Relaxed structures from a DFT study of Fe on Ta's site at the stacking fault on (0001) in TaSi2 (P6222)

They can include metastable forms and reference structures, such as a clean host or a free molecule. Learned potentials proposed many of the starting structures, and made any amorphous part.

A guest at one site (FeSi96Ta47, net moment 1.8 μB), relaxed in r2SCAN:
144
Lattice="9.5525 0 0 -4.7762 8.2727 0 -1.1941 2.0682 26.3505" pbc="T T T"
Si 1.135 0.656 1.039
Si 5.88 0.679 1.026
Ta -1.194 2.069 1.044
Fe 3.578 2.067 1.038
Si 1.283 3.459 1.026
Si 6.029 3.482 1.038
Si -1.25 4.794 1.038
Ta -3.582 6.205 1.034
Ta 1.194 6.205 1.039
Si 3.637 7.615 1.038
Si 3.527 4.752 1.05
Si -1.139 7.656 1.051
Si 0.006 1.309 3.221
Si 4.721 1.371 3.185
Si 2.442 2.766 3.185
Si 7.158 2.827 3.221
Ta 0.022 4.116 3.21
Ta 4.782 4.147 3.234
Si 2.392 5.443 3.226
Si -2.385 5.452 3.222
Si -0.004 6.966 3.226
Si 4.772 6.956 3.222
Ta -2.395 8.261 3.235
Ta 2.365 8.293 3.21
Si 3.643 0.657 5.408
Si 8.408 0.652 5.406
Ta 1.196 2.069 5.404
Ta 5.968 2.068 5.404
Si -1.245 3.484 5.406
Si 3.52 3.48 5.409
Si 1.255 4.781 5.407
Si 6.029 4.787 5.415
Ta -1.193 6.207 5.407
Ta 3.58 6.203 5.407
Si -3.643 7.621 5.415
Si 1.132 7.628 5.407
Si 1.133 0.662 7.595
Si 5.909 0.659 7.596
Ta 3.581 2.068 7.602
Ta 8.357 2.068 7.599
Si 1.254 3.477 7.596
Si 6.03 3.475 7.595
Si -1.253 4.794 7.595
Si 3.524 4.792 7.594
Ta -3.583 6.205 7.599
Ta 1.193 6.205 7.592
Si -1.138 7.617 7.594
Si 3.64 7.614 7.595
Si 0 1.286 9.779
Si 4.777 1.286 9.781
Si 2.385 2.85 9.782
Si 7.163 2.85 9.78
Ta 0 4.136 9.795
Ta 4.776 4.136 9.794
Si -2.387 5.423 9.78
Si 2.389 5.424 9.778
Si -0.002 6.984 9.779
Si 4.773 6.985 9.781
Ta -2.389 8.273 9.793
Ta 2.388 8.273 9.795
Ta 1.193 2.066 11.935
Ta 5.97 2.066 11.935
Ta -1.195 6.202 11.935
Ta 3.581 6.203 11.935
Si -1.204 3.342 11.987
Si 3.571 3.341 11.987
Si 1.206 4.929 11.987
Si 5.981 4.929 11.987
Si -3.593 7.479 11.986
Si 1.183 7.477 11.986
Si -1.183 9.064 11.987
Si 3.593 9.064 11.987
Si 2.39 1.352 14.224
Si 7.166 1.352 14.223
Si 0 2.782 14.223
Si 4.776 2.782 14.224
Ta -2.387 4.136 14.206
Ta 2.389 4.135 14.206
Si 0.002 5.488 14.222
Si 4.778 5.488 14.223
Si -2.389 6.918 14.223
Si 2.388 6.919 14.224
Ta -4.775 8.271 14.206
Ta 0 8.272 14.206
Si -1.217 3.37 16.445
Si 3.559 3.371 16.445
Si 1.219 4.902 16.444
Si 5.995 4.903 16.444
Si -3.605 7.507 16.445
Si 1.171 7.507 16.445
Si -1.169 9.04 16.445
Si 3.607 9.039 16.444
Ta 1.196 2.068 16.492
Ta 5.972 2.068 16.492
Ta -1.192 6.205 16.492
Ta 3.584 6.205 16.492
Si 2.458 2.726 18.644
Si 7.233 2.725 18.645
Ta 0 4.137 18.642
Ta 4.777 4.137 18.642
Si -2.455 5.548 18.645
Si 2.32 5.547 18.644
Si 0.068 6.863 18.646
Si 4.846 6.863 18.645
Ta -2.388 8.274 18.641
Ta 2.388 8.273 18.641
Si -4.844 9.683 18.645
Si -0.066 9.684 18.646
Si -0.054 2.72 20.83
Si 4.719 2.726 20.831
Ta -2.388 4.137 20.832
Ta 2.389 4.137 20.83
Si 0.058 5.548 20.831
Si 4.831 5.554 20.83
Si -2.445 6.86 20.83
Si 2.333 6.857 20.829
Ta -4.776 8.273 20.833
Ta 0 8.273 20.838
Si -2.331 9.69 20.829
Si 2.445 9.687 20.83
Ta 1.196 2.071 23.024
Ta 5.968 2.068 23.02
Si -1.191 3.376 23.014
Si 3.579 3.377 23.02
Si 1.198 4.897 23.02
Si 5.968 4.898 23.014
Ta -1.191 6.205 23.021
Ta 3.581 6.203 23.024
Si -3.576 7.522 23.023
Si 1.202 7.507 23.022
Si -1.201 9.04 23.022
Si 3.576 9.025 23.023
Si 7.216 2.724 25.207
Si 2.422 2.801 25.244
Ta -0.014 4.138 25.193
Ta 4.789 4.137 25.194
Si 2.355 5.473 25.243
Si -2.441 5.551 25.208
Si 0.059 6.856 25.202
Si 4.833 6.855 25.208
Ta 2.394 8.244 25.218
Ta -2.395 8.303 25.218
Si -4.832 9.693 25.208
Si -0.059 9.691 25.202

A guest at one site (FeSi96Ta47, net moment 2.2 μB), relaxed in r2SCAN:
144
Lattice="9.5525 0 0 -4.7762 8.2727 0 -1.1941 2.0682 26.3505" pbc="T T T"
Si 1.134 0.656 1.039
Si 5.911 0.655 1.038
Ta -1.194 2.068 1.038
Ta 3.582 2.069 1.038
Si 1.253 3.481 1.038
Si 6.029 3.481 1.038
Si -1.254 4.792 1.038
Si 3.523 4.792 1.039
Ta -3.583 6.205 1.038
Ta 1.194 6.205 1.039
Si -1.135 7.618 1.038
Si 3.641 7.617 1.039
Si -0.001 1.311 3.227
Si 4.775 1.311 3.226
Si 2.388 2.825 3.227
Si 7.165 2.825 3.226
Ta -0.001 4.137 3.226
Ta 4.776 4.136 3.226
Si -2.389 5.447 3.226
Si 2.387 5.447 3.227
Si 0 6.962 3.226
Si 4.776 6.961 3.227
Ta -2.389 8.271 3.227
Ta 2.388 8.273 3.226
Si 3.641 0.654 5.415
Si 8.416 0.655 5.416
Ta 1.193 2.069 5.412
Ta 5.97 2.068 5.412
Si -1.253 3.482 5.416
Si 3.522 3.483 5.415
Si 1.252 4.79 5.415
Si 6.028 4.79 5.416
Ta -1.195 6.204 5.412
Ta 3.581 6.204 5.413
Si -3.642 7.618 5.416
Si 1.133 7.618 5.415
Si 1.136 0.66 7.602
Si 5.909 0.66 7.604
Ta 3.582 2.067 7.602
Ta 8.357 2.069 7.605
Si 1.251 3.474 7.608
Si 6.026 3.477 7.605
Si -1.251 4.795 7.605
Si 3.524 4.798 7.608
Ta -3.582 6.203 7.605
Ta 1.193 6.205 7.602
Si -1.135 7.612 7.604
Si 3.638 7.612 7.603
Si -0.001 1.283 9.785
Si 4.774 1.294 9.789
Si 7.162 2.847 9.788
Si 2.391 2.851 9.788
Ta 0.004 4.142 9.81
Ta 4.771 4.131 9.81
Si -2.387 5.425 9.787
Si 2.383 5.42 9.787
Si 0 6.978 9.79
Si 4.776 6.989 9.786
Ta -2.386 8.275 9.806
Ta 2.385 8.269 9.805
Ta 1.182 2.055 11.93
Ta 5.954 2.09 11.946
Ta -1.179 6.178 11.945
Ta 3.592 6.212 11.931
Si -1.198 3.34 11.99
Si 3.515 3.4 12.043
Si 1.261 4.868 12.042
Si 5.974 4.929 11.99
Si -3.581 7.481 11.992
Si 1.189 7.453 11.995
Si -1.189 9.089 11.995
Si 3.581 9.061 11.992
Si 7.164 1.347 14.223
Si 2.382 1.364 14.221
Si 0.015 2.779 14.224
Si 4.765 2.769 14.224
Ta -2.387 4.135 14.201
Fe 2.39 4.136 14.233
Si 0.013 5.501 14.222
Si 4.763 5.492 14.223
Si -2.386 6.923 14.223
Si 2.395 6.907 14.222
Ta -4.776 8.271 14.203
Ta 0.001 8.272 14.204
Si -1.211 3.371 16.443
Si 3.517 3.417 16.394
Si 1.261 4.857 16.394
Si 5.99 4.903 16.442
Si -3.597 7.509 16.438
Si 1.174 7.497 16.439
Si -1.172 9.049 16.438
Si 3.599 9.038 16.437
Ta 1.191 2.06 16.493
Ta 5.959 2.086 16.482
Ta -1.18 6.188 16.482
Ta 3.589 6.214 16.493
Si 2.462 2.731 18.636
Si 7.23 2.724 18.638
Ta 0.002 4.14 18.629
Ta 4.775 4.134 18.629
Si -2.451 5.55 18.638
Si 2.317 5.543 18.636
Si 0.072 6.857 18.636
Si 4.844 6.86 18.641
Ta -2.387 8.276 18.632
Ta 2.387 8.271 18.632
Si -4.842 9.687 18.641
Si -0.07 9.689 18.636
Si -0.054 2.725 20.82
Si 4.72 2.723 20.821
Ta -2.388 4.137 20.824
Ta 2.389 4.138 20.832
Si 4.831 5.549 20.82
Si 0.058 5.551 20.821
Si -2.442 6.859 20.822
Si 2.334 6.855 20.819
Ta -4.776 8.274 20.824
Ta 0.001 8.274 20.823
Si -2.332 9.692 20.819
Si 2.443 9.688 20.822
Ta 1.194 2.069 23.014
Ta 5.97 2.069 23.015
Si -1.194 3.379 23.012
Si 3.583 3.378 23.014
Si 1.193 4.897 23.014
Si 5.971 4.895 23.012
Ta -1.193 6.205 23.015
Ta 3.583 6.205 23.014
Si -3.581 7.515 23.012
Si 1.195 7.516 23.011
Si -1.194 9.031 23.012
Si 3.581 9.032 23.012
Si 2.447 2.725 25.201
Si 7.223 2.725 25.202
Ta -0.001 4.137 25.202
Ta 4.776 4.137 25.201
Si -2.447 5.549 25.201
Si 2.33 5.55 25.201
Si 0.059 6.862 25.201
Si 4.834 6.861 25.201
Ta -2.388 8.273 25.201
Ta 2.388 8.274 25.201
Si -4.835 9.686 25.201
Si -0.059 9.685 25.201

A guest at one site (FeSi96Ta47, net moment 1.7 μB), relaxed in r2SCAN:
144
Lattice="9.5525 0 0 -4.7762 8.2727 0 -1.1941 2.0682 26.3505" pbc="T T T"
Si 1.136 0.656 1.043
Si 5.911 0.656 1.042
Ta -1.194 2.068 1.042
Ta 3.583 2.07 1.042
Si 1.252 3.481 1.043
Si 6.029 3.481 1.042
Si -1.252 4.792 1.043
Si 3.523 4.792 1.042
Ta -3.583 6.205 1.042
Ta 1.194 6.205 1.042
Si -1.136 7.618 1.043
Si 3.641 7.617 1.042
Si -0.001 1.309 3.231
Si 4.775 1.31 3.232
Si 2.389 2.826 3.231
Si 7.165 2.826 3.232
Ta -0.001 4.136 3.235
Ta 4.775 4.135 3.232
Si -2.391 5.447 3.232
Si 2.387 5.447 3.233
Si 0.001 6.963 3.232
Si 4.777 6.961 3.233
Ta -2.388 8.272 3.234
Ta 2.388 8.273 3.232
Si 3.639 0.659 5.425
Si 8.415 0.656 5.423
Ta 1.193 2.068 5.415
Ta 5.97 2.068 5.418
Si -1.253 3.476 5.426
Si 3.523 3.48 5.423
Si 1.25 4.789 5.424
Si 6.026 4.792 5.423
Ta -1.194 6.204 5.419
Ta 3.582 6.205 5.424
Si -3.639 7.619 5.424
Si 1.138 7.617 5.422
Si 1.132 0.661 7.609
Si 5.916 0.656 7.608
Ta -1.188 2.065 7.622
Ta 3.576 2.071 7.621
Si 1.256 3.473 7.61
Si 6.023 3.48 7.608
Si -1.257 4.788 7.605
Si 3.516 4.787 7.612
Ta -3.582 6.207 7.616
Ta 1.192 6.201 7.616
Si -1.134 7.621 7.605
Si 3.647 7.621 7.612
Si 0.055 1.333 9.836
Si 4.779 1.285 9.787
Si 2.332 2.8 9.837
Si 7.159 2.85 9.788
Ta 4.753 4.114 9.815
Ta -0.005 4.152 9.799
Si -2.393 5.429 9.792
Si 2.388 5.411 9.797
Si 0.002 6.978 9.793
Si 4.775 6.997 9.798
Ta -2.384 8.255 9.799
Ta 2.41 8.293 9.815
Fe 1.19 2.063 11.914
Ta 5.969 2.067 11.939
Ta -1.196 6.202 11.944
Ta 3.58 6.202 11.938
Si -1.19 3.349 11.972
Si 3.548 3.334 11.998
Si 1.197 4.945 11.987
Si 5.977 4.925 11.986
Si -3.586 7.463 11.987
Si 1.187 7.482 11.987
Si -1.2 9.058 11.973
Si 3.616 9.071 11.998
Si 7.163 1.35 14.226
Si 2.353 1.377 14.166
Si 0.035 2.757 14.167
Si 4.778 2.785 14.226
Ta -2.367 4.125 14.18
Ta 2.403 4.151 14.201
Si 0.009 5.49 14.215
Si 4.783 5.493 14.217
Si -2.396 6.918 14.215
Si 2.382 6.914 14.218
Ta -0.02 8.282 14.181
Ta 4.762 8.257 14.201
Si -1.203 3.368 16.422
Si 3.557 3.376 16.433
Si 1.218 4.904 16.435
Si 6.001 4.895 16.432
Si -3.604 7.506 16.435
Si 1.165 7.516 16.433
Si -1.182 9.044 16.422
Si 3.609 9.034 16.432
Ta 1.196 2.069 16.456
Ta 5.972 2.069 16.486
Ta -1.193 6.206 16.478
Ta 3.584 6.206 16.486
Si 2.452 2.727 18.629
Si 7.239 2.727 18.632
Ta 0 4.138 18.63
Ta 4.776 4.136 18.628
Si -2.454 5.547 18.633
Si 2.319 5.547 18.635
Si 0.068 6.862 18.634
Si 4.848 6.863 18.635
Ta -2.387 8.273 18.63
Ta 2.388 8.274 18.628
Si -4.838 9.685 18.629
Si -0.073 9.683 18.632
Si -0.053 2.722 20.82
Si 4.721 2.723 20.819
Ta -2.387 4.137 20.823
Ta 2.39 4.137 20.823
Si 0.057 5.551 20.82
Si 4.833 5.552 20.821
Si -2.443 6.859 20.82
Si 2.333 6.859 20.82
Ta -4.776 8.274 20.823
Ta 0 8.274 20.823
Si -2.333 9.69 20.82
Si 2.445 9.687 20.819
Ta 1.195 2.068 23.016
Ta 5.971 2.069 23.014
Si -1.193 3.38 23.012
Si 3.583 3.38 23.012
Si 1.194 4.894 23.013
Si 5.971 4.895 23.013
Ta -1.193 6.206 23.015
Ta 3.582 6.205 23.016
Si -3.582 7.517 23.013
Si 1.195 7.516 23.013
Si -1.194 9.032 23.013
Si 3.583 9.031 23.013
Si 2.447 2.725 25.203
Si 7.224 2.726 25.203
Ta -0.001 4.137 25.204
Ta 4.776 4.137 25.203
Si -2.446 5.549 25.203
Si 2.329 5.549 25.203
Si 0.059 6.861 25.203
Si 4.835 6.862 25.203
Ta -2.388 8.274 25.203
Ta 2.388 8.274 25.203
Si -4.834 9.686 25.203
Si -0.058 9.685 25.203

A guest at one site (FeSi96Ta47, net moment 1.8 μB), relaxed in r2SCAN:
144
Lattice="9.5525 0 0 -4.7762 8.2727 0 -1.1941 2.0682 26.3505" pbc="T T T"
Si 1.133 0.657 1.042
Si 5.911 0.655 1.043
Ta -1.194 2.069 1.042
Ta 3.582 2.068 1.043
Si 1.253 3.481 1.043
Si 6.03 3.482 1.041
Si -1.253 4.792 1.043
Si 3.522 4.792 1.042
Ta -3.582 6.206 1.043
Ta 1.194 6.204 1.042
Si -1.134 7.617 1.042
Si 3.642 7.618 1.043
Si -0.002 1.311 3.231
Si 4.778 1.31 3.231
Si 2.391 2.823 3.232
Si 7.163 2.826 3.23
Ta 0 4.137 3.234
Ta 4.776 4.136 3.226
Si -2.392 5.449 3.232
Si 2.389 5.447 3.23
Si 0.001 6.962 3.231
Si 4.775 6.962 3.231
Ta -2.388 8.273 3.227
Ta 2.388 8.272 3.23
Si 3.642 0.656 5.414
Si 8.414 0.663 5.421
Ta 1.194 2.071 5.415
Ta 5.969 2.069 5.417
Si -1.263 3.478 5.42
Si 3.524 3.483 5.418
Si 1.262 4.794 5.42
Si 6.028 4.788 5.418
Ta -1.194 6.201 5.415
Ta 3.583 6.204 5.417
Si -3.642 7.616 5.414
Si 1.137 7.609 5.421
Si 1.135 0.665 7.606
Si 5.902 0.663 7.606
Ta 3.578 2.062 7.6
Ta 8.331 2.077 7.621
Si 1.259 3.474 7.602
Si 5.958 3.494 7.637
Si -1.261 4.797 7.601
Si 3.594 4.777 7.637
Ta -3.58 6.21 7.6
Ta 1.221 6.196 7.62
Si -1.136 7.607 7.606
Si 3.649 7.609 7.606
Si 0 1.291 9.786
Si 4.778 1.273 9.791
Si 2.414 2.851 9.772
Si 7.131 2.854 9.794
Ta -0.001 4.135 9.795
Fe 4.777 4.131 9.798
Si -2.417 5.418 9.772
Si 2.419 5.416 9.794
Si -0.002 6.98 9.787
Si 4.772 6.998 9.792
Ta -2.388 8.272 9.805
Ta 2.388 8.271 9.791
Ta 1.218 2.095 11.92
Ta 5.969 2.059 11.942
Ta -1.221 6.172 11.92
Ta 3.58 6.209 11.942
Si -1.209 3.34 11.987
Si 3.631 3.396 11.951
Si 1.208 4.929 11.987
Si 5.92 4.872 11.951
Si -3.594 7.459 11.978
Si 1.178 7.483 11.981
Si -1.183 9.083 11.978
Si 3.598 9.058 11.981
Si 2.395 1.358 14.208
Si 7.168 1.366 14.217
Si 0 2.776 14.215
Si 4.771 2.789 14.227
Ta 2.392 4.133 14.202
Ta 7.162 4.137 14.201
Si 0 5.495 14.215
Si 4.781 5.482 14.227
Si -2.394 6.911 14.209
Si 2.386 6.905 14.217
Ta 0 8.276 14.194
Ta 4.778 8.268 14.193
Si -1.216 3.373 16.435
Si 3.56 3.371 16.442
Si 1.218 4.902 16.435
Si 5.994 4.904 16.441
Si -3.605 7.508 16.438
Si 1.17 7.511 16.438
Si -1.17 9.039 16.438
Si 3.608 9.037 16.437
Ta 1.197 2.069 16.48
Ta 5.972 2.07 16.486
Ta -1.194 6.207 16.48
Ta 3.583 6.204 16.487
Si 2.456 2.726 18.639
Si 7.235 2.728 18.638
Ta 0 4.137 18.634
Ta 4.776 4.137 18.637
Si -2.454 5.548 18.639
Si 2.319 5.547 18.638
Si 0.068 6.864 18.638
Si 4.846 6.864 18.639
Ta -2.388 8.274 18.635
Ta 2.388 8.274 18.633
Si -4.843 9.683 18.637
Si -0.068 9.684 18.639
Si -0.055 2.722 20.824
Si 4.72 2.722 20.825
Ta -2.388 4.138 20.828
Ta 2.388 4.137 20.827
Si 0.057 5.553 20.824
Si 4.833 5.553 20.825
Si -2.444 6.858 20.824
Si 2.333 6.859 20.824
Ta -4.776 8.274 20.827
Ta 0.001 8.273 20.828
Si -2.332 9.689 20.824
Si 2.445 9.689 20.824
Ta 1.194 2.069 23.018
Ta 5.97 2.069 23.018
Si -1.193 3.38 23.015
Si 3.583 3.38 23.015
Si 1.194 4.895 23.015
Si 5.97 4.895 23.015
Ta -1.194 6.205 23.018
Ta 3.582 6.206 23.019
Si -3.582 7.516 23.015
Si 1.195 7.516 23.015
Si -1.194 9.031 23.015
Si 3.582 9.031 23.015
Si 2.447 2.725 25.205
Si 7.223 2.725 25.204
Ta -0.001 4.138 25.204
Ta 4.776 4.137 25.204
Si -2.447 5.55 25.205
Si 2.33 5.549 25.205
Si 0.059 6.861 25.205
Si 4.835 6.861 25.205
Ta -2.388 8.274 25.204
Ta 2.388 8.273 25.204
Si -4.834 9.686 25.205
Si -0.058 9.686 25.205

A guest at one site (FeSi96Ta47, net moment 1.9 μB), relaxed in r2SCAN:
144
Lattice="9.5525 0 0 -4.7762 8.2727 0 -1.1941 2.0682 26.3505" pbc="T T T"
Si 1.142 0.653 1.034
Si 5.937 0.732 1
Ta -1.182 2.069 1.047
Ta 3.569 2.069 1.047
Si 6.002 3.406 1
Si 1.246 3.484 1.034
Si -1.254 4.786 1.039
Si 3.525 4.785 1.034
Ta 1.2 6.234 1.023
Ta 5.963 6.177 1.023
Si -1.135 7.623 1.039
Si 3.639 7.625 1.033
Si -0.004 1.308 3.227
Si 4.779 1.309 3.221
Si 2.392 2.829 3.227
Si 7.16 2.828 3.221
Ta -0.003 4.136 3.223
Ta 4.777 4.135 3.221
Si -2.397 5.439 3.219
Si 2.382 5.453 3.219
Si 0.007 6.971 3.219
Si 4.782 6.956 3.219
Ta -2.386 8.273 3.223
Ta 2.386 8.275 3.221
Si 3.642 0.659 5.408
Si 8.415 0.653 5.409
Ta 1.194 2.068 5.407
Ta 5.97 2.068 5.41
Si -1.255 3.478 5.408
Si 3.525 3.483 5.409
Si 1.252 4.793 5.409
Si 6.028 4.79 5.41
Ta -1.194 6.204 5.4
Ta 3.581 6.205 5.406
Si -3.642 7.616 5.409
Si 1.135 7.619 5.41
Si 1.134 0.658 7.596
Si 5.909 0.659 7.597
Ta 3.581 2.068 7.599
Ta 8.357 2.068 7.599
Si 1.252 3.478 7.597
Si 6.029 3.477 7.598
Si -1.253 4.796 7.595
Si 3.521 4.796 7.596
Ta 1.193 6.205 7.6
Ta 5.969 6.204 7.6
Si -1.136 7.613 7.595
Si 3.641 7.613 7.597
Si -0.001 1.287 9.781
Si 4.776 1.287 9.781
Si 2.387 2.849 9.783
Si 7.163 2.849 9.782
Ta -0.001 4.136 9.797
Ta 4.776 4.137 9.796
Si -2.388 5.422 9.781
Si 2.388 5.423 9.781
Si -0.002 6.986 9.782
Si 4.774 6.985 9.783
Ta -2.389 8.273 9.796
Ta 2.387 8.273 9.797
Ta 1.193 2.066 11.936
Ta 5.97 2.066 11.936
Ta -1.195 6.202 11.936
Ta 3.581 6.202 11.936
Si -1.206 3.341 11.989
Si 3.571 3.342 11.988
Si 1.206 4.928 11.989
Si 5.982 4.928 11.988
Si -3.593 7.478 11.988
Si 1.183 7.478 11.988
Si -1.182 9.064 11.988
Si 3.593 9.064 11.989
Si 2.391 1.351 14.224
Si 7.166 1.352 14.225
Si -0.001 2.782 14.224
Si 4.776 2.782 14.225
Ta -2.387 4.136 14.208
Ta 2.389 4.135 14.208
Si 0.002 5.488 14.224
Si 4.779 5.488 14.224
Si -2.389 6.919 14.225
Si 2.387 6.919 14.225
Ta -4.775 8.271 14.208
Ta 0 8.271 14.207
Si -1.217 3.37 16.447
Si 3.558 3.369 16.445
Si 1.219 4.903 16.446
Si 5.997 4.903 16.445
Si -3.605 7.508 16.448
Si 1.169 7.507 16.447
Si -1.168 9.038 16.448
Si 3.609 9.039 16.446
Ta 1.196 2.068 16.493
Ta 5.972 2.068 16.494
Ta -1.192 6.205 16.493
Ta 3.584 6.205 16.494
Si 2.458 2.727 18.645
Si 7.234 2.729 18.646
Ta 0 4.137 18.641
Ta 4.777 4.137 18.637
Si -2.456 5.546 18.645
Si 2.32 5.544 18.646
Si 0.068 6.862 18.646
Si 4.843 6.86 18.647
Ta -2.387 8.273 18.647
Ta 2.389 8.272 18.641
Si -4.842 9.684 18.646
Si -0.065 9.686 18.647
Si -0.048 2.719 20.832
Si 4.718 2.723 20.829
Ta -2.389 4.137 20.833
Ta 2.391 4.136 20.834
Si 4.837 5.55 20.83
Si 0.048 5.555 20.833
Si -2.447 6.847 20.832
Si 2.332 6.854 20.824
Ta -4.775 8.27 20.832
Ta -0.001 8.276 20.832
Si -2.328 9.699 20.832
Si 2.445 9.693 20.824
Ta 1.216 2.089 23.034
Ta 5.977 2.057 23.01
Si -1.2 3.378 23.02
Si 1.201 4.896 23.02
Ta -1.216 6.185 23.034
Ta 3.577 6.216 23.01
Si -3.586 7.512 23.015
Si 1.189 7.521 23.02
Si -1.189 9.034 23.015
Si 3.588 9.026 23.02
Si 3.634 3.438 23.054
Si 5.92 4.835 23.053
Si 2.478 2.748 25.215
Si 7.224 2.724 25.203
Ta 0 4.138 25.197
Fe 4.773 4.139 25.2
Si -2.479 5.527 25.215
Si 2.329 5.55 25.203
Si 4.831 6.823 25.191
Si 0.055 6.863 25.203
Ta -2.389 8.273 25.203
Ta 2.388 8.274 25.209
Si -4.832 9.684 25.203
Si -0.055 9.724 25.191
